Relaxed structures from a DFT study of these cases:
- bulk polar (Pca21) HfO2; stress-free
- bulk NiAs-type MoN; stress-free
- a shorted capacitor of polar (Pca21) HfO2 (001) between N-ended MoN(0001) electrodes; 8 cation planes thick, NiAs-type MoN strained to fit the film, abrupt single-domain model

They can include metastable forms, forms that only their symmetry keeps from distorting, and reference structures, such as a clean host or a free molecule. Many lattices were held, and may come from another functional. Learned potentials proposed many of the starting structures, and made any amorphous part.

A periodic stack of film and electrode (48 Hf, 30 Mo, 40 N and 96 O atoms), relaxed in r2SCAN+rVV10 with its third lattice vector free:
214
Lattice="5.2214 0 0 0 15.0354 0 0.5359 -2.7012 30.6481" pbc="T T T"
Hf 5.062 9.68 0.027
Hf 2.45 12.596 0.026
Hf 2.113 2.324 0.076
O 0.537 6.773 0.077
Hf 2.418 7.497 0.156
Hf 4.909 5.031 0.267
O 3.358 10.826 0.481
O 0.73 11.492 0.563
O 3.29 0.838 0.654
O 0.569 1.412 0.882
O 3.737 3.424 1.174
O 4.028 13.484 1.168
O 1.388 13.9 1.208
O 1.254 3.852 1.26
O 3.959 8.457 1.307
O 1.259 8.95 1.347
O 4.558 5.656 2.224
O 2.045 6.635 2.16
Hf 2.778 -0.128 2.516
Hf 2.777 9.832 2.54
Hf 0.161 12.49 2.472
Hf 0.055 2.537 2.574
Hf 2.686 4.774 2.612
Hf 0.189 7.491 2.588
O 4.553 10.78 3.127
O 1.947 11.591 3.09
O 4.479 0.795 3.222
O 1.877 1.566 3.18
O 3.823 13.464 3.714
O 1.202 13.905 3.724
O 3.858 3.426 3.811
O 1.153 3.889 3.805
O 3.838 8.446 3.79
O 1.343 8.917 3.819
O 3.153 5.709 4.55
O 0.573 6.612 4.517
Hf 5.002 -0.204 5.031
Hf 5.009 9.816 5.046
Hf 2.401 12.53 5.007
Hf 2.358 2.489 5.077
Hf 4.96 4.844 5.105
Hf 2.393 7.508 5.095
O 3.227 10.774 5.631
O 0.629 11.574 5.625
O 3.216 0.748 5.667
O 0.594 1.545 5.68
O 3.803 3.426 6.331
O 1.298 3.891 6.311
O 3.931 8.44 6.303
O 1.205 8.901 6.327
O 3.93 13.453 6.26
O 1.325 13.897 6.265
O 4.527 5.753 6.991
O 1.919 6.584 6.993
Hf 2.742 -0.188 7.548
Hf 2.745 9.83 7.544
Hf 0.14 12.522 7.533
Hf 5.344 2.506 7.567
Hf 2.732 4.814 7.606
Hf 0.136 7.514 7.607
O 4.531 10.764 8.142
O 1.914 11.576 8.148
O 4.518 0.75 8.159
O 1.91 1.566 8.163
O 3.915 3.434 8.843
O 1.193 3.896 8.821
O 3.808 8.442 8.811
O 1.319 8.9 8.831
O 3.819 13.454 8.783
O 1.202 13.905 8.788
O 3.202 5.757 9.491
O 0.591 6.58 9.5
Hf 4.995 9.836 10.048
Hf 4.993 -0.183 10.061
Hf 2.369 2.493 10.076
Hf 4.983 4.808 10.114
Hf 2.381 7.519 10.105
Hf 2.389 12.532 10.053
O 3.19 0.729 10.623
O 0.574 1.594 10.638
O 3.208 10.757 10.646
O 0.594 11.592 10.627
O 1.296 3.905 11.335
O 3.921 8.441 11.321
O 1.201 8.907 11.339
O 3.912 13.454 11.3
O 1.311 13.918 11.306
O 3.808 3.427 11.355
O 4.518 5.755 12.001
O 1.923 6.588 12.014
Hf 5.36 12.521 12.535
Hf 2.752 -0.165 12.569
Hf 5.358 2.488 12.599
Hf 2.732 4.796 12.601
Hf 5.348 7.519 12.582
Hf 2.759 9.844 12.559
O 4.596 0.668 12.999
O 1.987 1.66 13.016
O 1.972 11.641 13.034
O 4.569 10.722 13.11
O 1.226 -1.115 13.823
O 3.83 8.419 13.846
O 1.302 8.905 13.849
O 3.88 13.425 13.807
O 3.901 3.435 13.872
O 1.228 3.933 13.863
O 3.191 5.734 14.513
O 0.572 6.568 14.477
Hf 4.974 -0.141 15.025
Hf 2.349 2.434 15.05
Hf 2.355 7.491 15.032
Hf 2.403 12.545 14.958
Hf 4.98 4.803 15.082
Hf 4.987 9.818 15.066
O 3.026 0.523 15.168
O 0.395 1.794 15.166
O 0.554 11.685 15.333
O 3.046 10.603 15.362
O 1.292 -1.152 16.393
O 3.772 3.426 16.439
O 3.892 8.287 16.401
O 1.215 8.848 16.39
O 3.813 13.349 16.355
O 1.194 3.969 16.454
O 1.852 6.588 16.904
O 4.441 5.765 16.955
O 4.657 0.504 17.124
O 1.98 1.698 17.141
O 4.706 10.495 17.222
Hf 5.329 12.377 17.242
Hf 2.821 9.808 17.31
Hf 2.772 -0.06 17.431
Hf 5.331 2.342 17.356
Hf 2.708 4.898 17.502
Hf 5.382 7.42 17.622
O 2.141 11.714 17.588
N 3.457 -1.462 19.258
N 0.823 2.876 19.343
N 3.592 7.325 19.348
N 0.875 8.763 19.327
N 0.924 -0.118 19.376
N 3.467 1.362 19.372
N 3.474 4.342 19.385
N 0.921 5.848 19.354
N 0.471 11.935 19.363
N 3.384 10.297 19.468
Mo 2.428 11.974 19.52
Mo 2.603 2.842 20.547
Mo 5.179 -1.571 20.599
Mo 2.589 -0.087 20.601
Mo 5.2 1.36 20.579
Mo 5.228 4.357 20.56
Mo 2.651 5.852 20.6
Mo 5.259 7.309 20.598
Mo 2.637 8.769 20.588
Mo 5.172 10.307 20.606
N 0.852 -0.121 21.903
N 3.45 1.391 21.915
N 0.858 2.833 21.872
N 3.497 4.341 21.924
N 0.916 5.819 21.937
N 3.509 7.324 21.931
N 0.928 8.827 21.853
N 3.476 -1.594 22.001
N 0.823 11.864 21.959
N 3.551 10.215 22.063
Mo 5.407 -1.592 23.324
Mo 2.457 -0.286 23.334
Mo 2.495 2.964 23.318
Mo 5.396 4.242 23.344
Mo 5.43 7.405 23.341
Mo 5.426 10.232 23.3
Mo 2.463 11.891 23.308
Mo 5.366 1.396 23.437
Mo 2.506 8.875 23.352
Mo 2.481 5.761 23.457
N 4.471 11.843 24.45
N 4.32 -0.22 24.535
N 4.322 2.898 24.543
N 4.441 5.822 24.479
N 4.412 8.842 24.546
N 1.808 1.373 24.612
N 1.825 10.36 24.648
N 1.8 -1.689 24.664
N 1.754 4.283 24.737
N 1.856 7.369 24.683
Mo 5.189 -1.909 26.035
Mo 2.782 0.059 26.036
Mo 5.23 7.087 26.003
Mo 5.143 10.608 26.035
Mo 2.688 2.609 26.084
Mo 5.264 4.598 26.077
Mo 2.385 8.912 26.152
N 1.093 -0.373 26.9
N 1.262 5.906 26.928
N 3.474 10.313 26.93
N 3.597 4.263 27.033
N 3.521 7.455 26.962
N 0.817 8.859 27.018
N 1.174 11.805 26.96
N 3.603 -1.532 27.106
N 1.094 3.031 27.124
N 3.92 1.345 27.171
Mo 0.507 1.282 27.606
Mo 3.019 5.891 27.872
Mo 2.811 11.975 28.028
O 1.965 -1.734 29.259
O 1.667 10.765 29.333
O 4.132 11.273 29.335
O 0.945 1.024 29.429
O 4.302 5.883 29.367
O 1.881 6.191 29.429
O 3.701 3.026 30.271
Hf 5.704 12.052 30.519
